Relaxed structures from a DFT study of EtCp adsorbed on Al-terminated RuAl(100)

They can include metastable forms and reference structures, such as a clean host or a free molecule. Learned potentials proposed many of the starting structures, and made any amorphous part.

A slab (Al48C7H9Ru36), relaxed in rev-vdW-DF2 with the first 48 atoms held:
100
Lattice="10.7907 0 0 -4.1503 9.9606 0 0 0 27.5" pbc="T T F"
Al 0 0 6
Al 4.15 0.83 6
Al 8.3 1.66 6
Al 1.66 2.49 6
Al 5.81 3.32 6
Al -0.83 4.15 6
Al 3.32 4.98 6
Al 7.471 5.81 6
Al 0.83 6.64 6
Al 4.98 7.471 6
Al -1.66 8.3 6
Al 2.49 9.131 6
Ru 2.075 0.415 7.496
Ru 6.225 1.245 7.496
Ru -0.415 2.075 7.496
Ru 3.735 2.905 7.496
Ru 7.886 3.735 7.496
Ru 1.245 4.565 7.496
Ru 5.395 5.395 7.496
Ru -1.245 6.225 7.496
Ru 2.905 7.056 7.496
Ru 7.055 7.886 7.496
Ru 0.415 8.716 7.496
Ru 4.565 9.546 7.496
Al 0 0 8.993
Al 4.15 0.83 8.993
Al 8.3 1.66 8.993
Al 1.66 2.49 8.993
Al 5.81 3.32 8.993
Al -0.83 4.15 8.993
Al 3.32 4.98 8.993
Al 7.471 5.81 8.993
Al 0.83 6.64 8.993
Al 4.98 7.471 8.993
Al -1.66 8.3 8.993
Al 2.49 9.131 8.993
Ru 2.075 0.415 10.489
Ru 6.225 1.245 10.489
Ru -0.415 2.075 10.489
Ru 3.735 2.905 10.489
Ru 7.886 3.735 10.489
Ru 1.245 4.565 10.489
Ru 5.395 5.395 10.489
Ru -1.245 6.225 10.489
Ru 2.905 7.056 10.489
Ru 7.055 7.886 10.489
Ru 0.415 8.716 10.489
Ru 4.565 9.546 10.489
Al 4.137 0.858 11.982
Al 8.302 1.651 11.97
Al 1.663 2.495 11.987
Al 5.802 3.313 11.972
Al -0.821 4.155 11.971
Al 3.319 4.971 11.983
Al 7.474 5.818 11.97
Al 0.839 6.621 11.983
Al 4.986 7.473 11.979
Al -1.688 8.302 11.976
Al 2.513 9.129 11.983
Al 6.638 9.959 11.984
Ru 0.408 8.724 13.409
Ru 6.215 1.216 13.51
Ru -0.423 2.082 13.523
Ru 7.888 3.735 13.505
Ru 5.406 5.386 13.524
Ru -1.229 6.245 13.519
Ru 2.893 7.068 13.519
Ru 7.064 7.886 13.546
Ru 2.096 0.402 13.556
Ru 3.739 2.884 13.561
Ru 1.24 4.594 13.559
Ru 4.542 9.539 13.554
Al -0.003 0.005 14.782
Al 8.273 1.656 14.79
Al 1.657 2.492 14.793
Al 5.822 3.286 14.787
Al -0.835 4.172 14.795
Al 3.322 4.996 14.792
Al 7.496 5.812 14.787
Al 4.963 7.461 14.793
Al -1.605 8.296 14.902
Al 4.192 0.769 14.989
Al 0.829 6.724 14.982
Al 2.432 9.113 15.016
C 1.525 8.945 16.849
C 0.745 7.586 16.872
C 4.561 0.063 16.958
H 1.835 0.863 17.21
C -0.658 7.959 17.217
C -0.805 9.328 17.376
H 4.811 0.962 17.544
H -1.409 7.23 17.534
H -3.576 8.614 17.452
H 1.165 6.852 17.583
H 2.219 9.012 17.708
C 2.154 0.086 17.934
C -3.189 9.176 18.319
H -4.012 9.792 18.711
H 2.506 0.652 18.817
H -2.918 8.443 19.094

A slab (Al48C7H9Ru36), relaxed in rev-vdW-DF2 with the first 48 atoms held:
100
Lattice="10.7907 0 0 -4.1503 9.9606 0 0 0 27.5" pbc="T T F"
Al 0 0 6
Al 4.15 0.83 6
Al 8.3 1.66 6
Al 1.66 2.49 6
Al 5.81 3.32 6
Al -0.83 4.15 6
Al 3.32 4.98 6
Al 7.471 5.81 6
Al 0.83 6.64 6
Al 4.98 7.471 6
Al -1.66 8.3 6
Al 2.49 9.131 6
Ru 2.075 0.415 7.496
Ru 6.225 1.245 7.496
Ru -0.415 2.075 7.496
Ru 3.735 2.905 7.496
Ru 7.886 3.735 7.496
Ru 1.245 4.565 7.496
Ru 5.395 5.395 7.496
Ru -1.245 6.225 7.496
Ru 2.905 7.056 7.496
Ru 7.055 7.886 7.496
Ru 0.415 8.716 7.496
Ru 4.565 9.546 7.496
Al 0 0 8.993
Al 4.15 0.83 8.993
Al 8.3 1.66 8.993
Al 1.66 2.49 8.993
Al 5.81 3.32 8.993
Al -0.83 4.15 8.993
Al 3.32 4.98 8.993
Al 7.471 5.81 8.993
Al 0.83 6.64 8.993
Al 4.98 7.471 8.993
Al -1.66 8.3 8.993
Al 2.49 9.131 8.993
Ru 2.075 0.415 10.489
Ru 6.225 1.245 10.489
Ru -0.415 2.075 10.489
Ru 3.735 2.905 10.489
Ru 7.886 3.735 10.489
Ru 1.245 4.565 10.489
Ru 5.395 5.395 10.489
Ru -1.245 6.225 10.489
Ru 2.905 7.056 10.489
Ru 7.055 7.886 10.489
Ru 0.415 8.716 10.489
Ru 4.565 9.546 10.489
Al 4.159 0.835 11.974
Al 8.296 1.66 11.977
Al 1.666 2.495 11.97
Al 5.813 3.304 11.979
Al -0.832 4.155 11.977
Al 3.315 4.98 11.967
Al 7.487 5.814 11.977
Al 0.818 6.637 11.977
Al 4.978 7.474 11.966
Al -1.66 8.291 11.973
Al 2.489 9.143 11.977
Al 6.638 9.955 11.969
Ru 2.077 0.414 13.514
Ru -0.404 2.068 13.521
Ru 3.749 2.91 13.535
Ru 7.869 3.745 13.529
Ru 1.253 4.568 13.537
Ru 5.416 5.38 13.472
Ru 2.899 7.06 13.531
Ru 7.056 7.875 13.531
Ru 0.411 8.719 13.525
Ru 4.566 9.537 13.534
Ru 6.221 1.269 13.57
Ru -1.268 6.221 13.57
Al 4.143 0.837 14.801
Al 8.308 1.671 14.778
Al 1.676 2.491 14.793
Al -0.838 4.138 14.777
Al 3.365 4.991 14.783
Al 0.825 6.641 14.799
Al 4.987 7.426 14.779
Al -1.668 8.305 14.801
Al 2.487 9.137 14.798
Al 6.644 9.948 14.794
Al 5.802 3.375 14.945
Al 7.415 5.8 14.92
H 8.246 2.627 17.277
C 5.711 3.805 17.299
H -1.644 4.157 17.294
C 7.015 4.378 17.396
C 4.764 4.887 17.394
C 6.874 5.79 17.359
C 5.469 6.088 17.422
H 5.49 2.761 17.535
H 3.68 4.771 17.476
H 5.036 7.087 17.517
H 7.678 6.498 17.568
C 8.268 3.638 17.728
C 8.472 3.505 19.245
H 9.398 2.954 19.464
H 7.631 2.967 19.705
H 8.537 4.496 19.718

A slab (Al48C7H9Ru36), relaxed in rev-vdW-DF2 with the first 48 atoms held:
100
Lattice="10.7907 0 0 -4.1503 9.9606 0 0 0 27.5" pbc="T T F"
Al 0 0 6
Al 4.15 0.83 6
Al 8.3 1.66 6
Al 1.66 2.49 6
Al 5.81 3.32 6
Al -0.83 4.15 6
Al 3.32 4.98 6
Al 7.471 5.81 6
Al 0.83 6.64 6
Al 4.98 7.471 6
Al -1.66 8.3 6
Al 2.49 9.131 6
Ru 2.075 0.415 7.496
Ru 6.225 1.245 7.496
Ru -0.415 2.075 7.496
Ru 3.735 2.905 7.496
Ru 7.886 3.735 7.496
Ru 1.245 4.565 7.496
Ru 5.395 5.395 7.496
Ru -1.245 6.225 7.496
Ru 2.905 7.056 7.496
Ru 7.055 7.886 7.496
Ru 0.415 8.716 7.496
Ru 4.565 9.546 7.496
Al 0 0 8.993
Al 4.15 0.83 8.993
Al 8.3 1.66 8.993
Al 1.66 2.49 8.993
Al 5.81 3.32 8.993
Al -0.83 4.15 8.993
Al 3.32 4.98 8.993
Al 7.471 5.81 8.993
Al 0.83 6.64 8.993
Al 4.98 7.471 8.993
Al -1.66 8.3 8.993
Al 2.49 9.131 8.993
Ru 2.075 0.415 10.489
Ru 6.225 1.245 10.489
Ru -0.415 2.075 10.489
Ru 3.735 2.905 10.489
Ru 7.886 3.735 10.489
Ru 1.245 4.565 10.489
Ru 5.395 5.395 10.489
Ru -1.245 6.225 10.489
Ru 2.905 7.056 10.489
Ru 7.055 7.886 10.489
Ru 0.415 8.716 10.489
Ru 4.565 9.546 10.489
Al 0.021 0 11.983
Al 4.147 0.825 11.987
Al 8.289 1.686 11.976
Al 1.659 2.48 11.971
Al 5.811 3.323 11.984
Al -0.836 4.144 11.97
Al 3.329 4.983 11.97
Al 7.47 5.804 11.979
Al 0.833 6.651 11.972
Al 4.991 7.45 11.983
Al -1.652 8.306 11.983
Al 2.459 9.132 11.982
Ru 4.555 9.549 13.409
Ru -0.427 2.052 13.519
Ru 3.726 2.91 13.522
Ru 7.889 3.727 13.546
Ru 1.246 4.563 13.505
Ru -1.233 6.219 13.524
Ru 2.928 7.076 13.509
Ru 7.039 7.892 13.519
Ru 2.046 0.408 13.559
Ru 6.245 1.231 13.556
Ru 5.392 5.419 13.554
Ru 0.436 8.72 13.561
Al 4.147 0.832 14.792
Al 1.638 2.487 14.795
Al 5.805 3.321 14.782
Al -0.822 4.125 14.787
Al 3.314 5.007 14.79
Al 7.472 5.83 14.793
Al 0.865 6.642 14.787
Al -1.674 8.293 14.792
Al 8.325 1.611 14.903
Al 4.973 7.53 15.015
Al 2.561 9.115 14.988
Al 6.562 9.929 14.983
C 4.778 8.432 16.849
C 5.733 9.675 16.872
C 3.354 9.047 16.957
C 8.998 0.867 17.216
H 5.717 1.293 17.209
C 7.679 0.476 17.375
H 9.383 1.84 17.534
H 7.272 3.308 17.453
H 2.62 8.471 17.545
H 6.571 9.569 17.584
H 4.982 7.767 17.707
C 6.557 1.298 17.933
C 6.9 2.735 18.319
H 6.014 3.257 18.709
H 6.168 0.755 18.815
H 7.679 2.766 19.094

A slab (Al48C7H9Ru36), relaxed in rev-vdW-DF2 with the first 48 atoms held:
100
Lattice="10.7907 0 0 -4.1503 9.9606 0 0 0 27.5" pbc="T T F"
Al 0 0 6
Al 4.15 0.83 6
Al 8.3 1.66 6
Al 1.66 2.49 6
Al 5.81 3.32 6
Al -0.83 4.15 6
Al 3.32 4.98 6
Al 7.471 5.81 6
Al 0.83 6.64 6
Al 4.98 7.471 6
Al -1.66 8.3 6
Al 2.49 9.131 6
Ru 2.075 0.415 7.496
Ru 6.225 1.245 7.496
Ru -0.415 2.075 7.496
Ru 3.735 2.905 7.496
Ru 7.886 3.735 7.496
Ru 1.245 4.565 7.496
Ru 5.395 5.395 7.496
Ru -1.245 6.225 7.496
Ru 2.905 7.056 7.496
Ru 7.055 7.886 7.496
Ru 0.415 8.716 7.496
Ru 4.565 9.546 7.496
Al 0 0 8.993
Al 4.15 0.83 8.993
Al 8.3 1.66 8.993
Al 1.66 2.49 8.993
Al 5.81 3.32 8.993
Al -0.83 4.15 8.993
Al 3.32 4.98 8.993
Al 7.471 5.81 8.993
Al 0.83 6.64 8.993
Al 4.98 7.471 8.993
Al -1.66 8.3 8.993
Al 2.49 9.131 8.993
Ru 2.075 0.415 10.489
Ru 6.225 1.245 10.489
Ru -0.415 2.075 10.489
Ru 3.735 2.905 10.489
Ru 7.886 3.735 10.489
Ru 1.245 4.565 10.489
Ru 5.395 5.395 10.489
Ru -1.245 6.225 10.489
Ru 2.905 7.056 10.489
Ru 7.055 7.886 10.489
Ru 0.415 8.716 10.489
Ru 4.565 9.546 10.489
Al 4.146 0.836 11.967
Al 8.309 1.654 11.966
Al 1.662 2.497 11.979
Al 5.8 3.325 11.967
Al -0.814 4.148 11.976
Al 3.315 4.978 11.982
Al 7.463 5.823 11.98
Al 0.83 6.631 11.971
Al 4.986 7.474 11.979
Al -1.67 8.3 11.972
Al 2.496 9.131 11.966
Al 6.641 9.952 11.982
Ru 2.081 0.413 13.526
Ru 6.222 1.246 13.515
Ru -0.414 2.082 13.545
Ru 3.746 2.908 13.547
Ru 7.89 3.748 13.469
Ru 5.408 5.4 13.539
Ru -1.256 6.219 13.509
Ru 2.899 7.061 13.523
Ru 0.418 8.72 13.513
Ru 4.564 9.552 13.539
Ru 1.227 4.562 13.568
Ru 7.06 7.858 13.571
Al 4.156 0.831 14.8
Al 8.283 1.702 14.78
Al 1.663 2.484 14.801
Al 5.859 3.33 14.801
Al 3.328 4.99 14.792
Al 0.807 6.645 14.785
Al 4.975 7.463 14.805
Al -1.648 8.284 14.789
Al 2.489 9.139 14.797
Al -4.145 9.954 14.791
Al -0.895 4.157 14.88
Al 7.499 5.744 14.954
C 7.807 5.369 17.135
H -0.67 1.658 17.227
C -1.679 4.747 17.306
C 6.846 4.342 17.431
H -0.745 5.304 17.39
H 7.636 6.423 17.381
H 0.973 3.558 17.506
H 5.767 4.494 17.486
C 7.523 3.146 17.684
C 8.931 3.397 17.657
H 7.061 2.187 17.921
C -0.802 2.4 18.04
C 0.557 3.013 18.371
H 1.281 2.233 18.651
H 9.617 1.823 18.905
H 0.482 3.728 19.204

A slab (Al48C7H9Ru36), relaxed in rev-vdW-DF2 with the first 48 atoms held:
100
Lattice="10.7907 0 0 -4.1503 9.9606 0 0 0 27.5" pbc="T T F"
Al 0 0 6
Al 4.15 0.83 6
Al 8.3 1.66 6
Al 1.66 2.49 6
Al 5.81 3.32 6
Al -0.83 4.15 6
Al 3.32 4.98 6
Al 7.471 5.81 6
Al 0.83 6.64 6
Al 4.98 7.471 6
Al -1.66 8.3 6
Al 2.49 9.131 6
Ru 2.075 0.415 7.496
Ru 6.225 1.245 7.496
Ru -0.415 2.075 7.496
Ru 3.735 2.905 7.496
Ru 7.886 3.735 7.496
Ru 1.245 4.565 7.496
Ru 5.395 5.395 7.496
Ru -1.245 6.225 7.496
Ru 2.905 7.056 7.496
Ru 7.055 7.886 7.496
Ru 0.415 8.716 7.496
Ru 4.565 9.546 7.496
Al 0 0 8.993
Al 4.15 0.83 8.993
Al 8.3 1.66 8.993
Al 1.66 2.49 8.993
Al 5.81 3.32 8.993
Al -0.83 4.15 8.993
Al 3.32 4.98 8.993
Al 7.471 5.81 8.993
Al 0.83 6.64 8.993
Al 4.98 7.471 8.993
Al -1.66 8.3 8.993
Al 2.49 9.131 8.993
Ru 2.075 0.415 10.489
Ru 6.225 1.245 10.489
Ru -0.415 2.075 10.489
Ru 3.735 2.905 10.489
Ru 7.886 3.735 10.489
Ru 1.245 4.565 10.489
Ru 5.395 5.395 10.489
Ru -1.245 6.225 10.489
Ru 2.905 7.056 10.489
Ru 7.055 7.886 10.489
Ru 0.415 8.716 10.489
Ru 4.565 9.546 10.489
Al 0.009 0.004 11.971
Al 4.149 0.822 11.983
Al 8.304 1.668 11.97
Al 1.669 2.47 11.982
Al 5.816 3.323 11.98
Al -0.859 4.151 11.976
Al 3.343 4.979 11.983
Al 7.467 5.808 11.985
Al 0.818 6.668 11.981
Al 4.982 7.461 11.97
Al -1.658 8.306 11.986
Al 2.482 9.124 11.972
Ru 1.238 4.573 13.407
Ru 6.236 1.237 13.524
Ru -0.398 2.095 13.518
Ru 3.723 2.919 13.521
Ru -1.225 6.213 13.55
Ru 2.896 7.028 13.51
Ru 7.048 7.891 13.524
Ru 4.568 9.545 13.504
Ru 2.07 0.444 13.559
Ru 7.895 3.737 13.551
Ru 5.372 5.389 13.557
Ru 0.419 8.696 13.559
Al -0.005 0.022 14.794
Al 4.152 0.846 14.792
Al 8.328 1.661 14.787
Al 5.793 3.311 14.795
Al 7.471 5.815 14.787
Al 4.954 7.467 14.79
Al -1.662 8.301 14.791
Al 2.502 9.098 14.786
Al -0.772 4.148 14.904
Al 1.659 2.574 14.984
Al 3.256 4.963 15.016
Al 0.868 6.581 14.978
C 1.562 3.437 16.871
C 2.346 4.796 16.852
C 1.237 5.878 16.96
C 0.152 3.822 17.185
C 0.014 5.193 17.347
H -1.437 6.769 17.282
H -0.617 3.107 17.5
H 1.487 6.786 17.53
H 1.967 2.71 17.597
H 3.042 4.862 17.708
H -2.073 5.21 17.842
C -1.198 5.881 17.899
C -0.982 6.329 19.353
H -0.141 7.032 19.43
H -1.882 6.83 19.74
H -0.762 5.467 20
